Relaxed structures: Pm-3m RbAu(110) on Fd-3m Ge(100)

2 cells of RbAu(110) on 3 of Ge(100), with [001] along [011]; the film is strained by +4.9% and −1.1% in the plane and −0.1% along its normal. The learned potential PET-MAD placed the film on the substrate, for up to three pairs of terminations. DFT then relaxed up to 6 Å on each side of the interface, with the rest of the substrate held and the rest of the film rigid, and the same atoms of each slab alone.

The interface (16 Au, 48 Ge, 6 H and 16 Rb atoms), relaxed in r2SCAN+rVV10:
86
Lattice="4.0008 0 0 0 12.0024 0 0 0 60.48" pbc="T T F"
H 1.194 2.016 7.936
H 2.812 2.007 7.941
H 1.194 6.016 7.936
H 2.812 6.008 7.941
H 1.194 10.017 7.936
H 2.812 10.009 7.941
Ge 0.005 2.009 8.88
Ge 0.005 6.01 8.88
Ge 0.005 10.011 8.88
Ge 0.003 0.008 10.258
Ge 0.003 4.009 10.258
Ge 0.003 8.01 10.258
Ge 2.004 0.005 11.667
Ge 2.004 4.005 11.667
Ge 2.004 8.006 11.667
Ge 2.001 2.004 13.088
Ge 2.001 6.005 13.088
Ge 2.001 10.006 13.088
Ge 0 2 14.504
Ge 0 6.001 14.504
Ge 0 10.002 14.504
Ge 0 0 15.919
Ge 0 4.001 15.919
Ge 0 8.002 15.919
Ge 2 0 17.333
Ge 2 4.001 17.333
Ge 2 8.002 17.333
Ge 2 2 18.748
Ge 2 6.001 18.748
Ge 2 10.002 18.748
Ge 0 2 20.162
Ge 0 6.001 20.162
Ge 0 10.002 20.162
Ge 0 0 21.577
Ge 0 4.001 21.577
Ge 0 8.002 21.577
Ge 2 0 22.991
Ge 2 4.001 22.991
Ge 2 8.002 22.991
Ge 2 2 24.406
Ge 2 6.001 24.406
Ge 2 10.002 24.406
Ge 0.002 2.024 25.823
Ge 0.002 5.989 25.837
Ge 4 9.988 25.804
Ge 0.018 0.006 27.176
Ge 0.012 7.993 27.232
Ge 3.978 4.001 27.312
Ge 2.016 8.148 28.649
Ge 2.022 11.882 28.571
Ge 1.971 4.004 28.785
Ge 1.929 1.826 30.052
Ge 1.888 6.154 30.098
Ge 2.218 10.065 30.162
Au 3.92 1.309 31.392
Au 3.878 6.462 31.509
Rb 1.606 3.885 32.769
Rb 0.481 9.676 32.863
Rb 1.154 0.814 35.573
Au 3.314 3.795 35.556
Rb 1.16 6.784 35.608
Au 2.937 9.813 35.672
Au 3.128 0.799 38.433
Rb 1.128 3.8 38.433
Au 3.128 6.8 38.433
Rb 1.128 9.801 38.433
Rb 1.128 0.799 41.29
Au 3.128 3.8 41.29
Rb 1.128 6.8 41.29
Au 3.128 9.801 41.29
Au 3.128 0.799 44.148
Rb 1.128 3.8 44.148
Au 3.128 6.8 44.148
Rb 1.128 9.801 44.148
Rb 1.128 0.799 47.005
Au 3.128 3.8 47.005
Rb 1.128 6.8 47.005
Au 3.128 9.801 47.005
Rb 1.129 3.804 49.836
Rb 1.129 9.806 49.836
Au 3.122 0.8 49.865
Au 3.122 6.801 49.865
Au 3.122 3.803 52.593
Au 3.122 9.804 52.593
Rb 1.125 0.801 52.71
Rb 1.125 6.803 52.71

The strained slab of Pm-3m RbAu(110) alone (16 Au and 16 Rb atoms), relaxed in r2SCAN+rVV10:
32
Lattice="4.0008 0 0 0 12.0024 0 0 0 33.6" pbc="T T F"
Rb 1.199 3.804 6.808
Rb 1.199 9.805 6.808
Au 3.195 0.806 6.926
Au 3.195 6.807 6.926
Rb 1.2 0.801 9.685
Au 3.199 3.802 9.655
Rb 1.2 6.802 9.685
Au 3.199 9.803 9.655
Au 3.201 0.8 12.515
Rb 1.201 3.801 12.515
Au 3.201 6.802 12.515
Rb 1.201 9.802 12.515
Rb 1.201 0.8 15.372
Au 3.201 3.801 15.372
Rb 1.201 6.802 15.372
Au 3.201 9.802 15.372
Au 3.201 0.8 18.23
Rb 1.201 3.801 18.23
Au 3.201 6.802 18.23
Rb 1.201 9.802 18.23
Rb 1.201 0.8 21.087
Au 3.201 3.801 21.087
Rb 1.201 6.802 21.087
Au 3.201 9.802 21.087
Au 3.196 0.801 23.947
Rb 1.203 3.805 23.918
Au 3.196 6.802 23.947
Rb 1.203 9.807 23.918
Au 3.195 3.804 26.675
Au 3.195 9.805 26.675
Rb 1.199 0.803 26.792
Rb 1.199 6.804 26.792
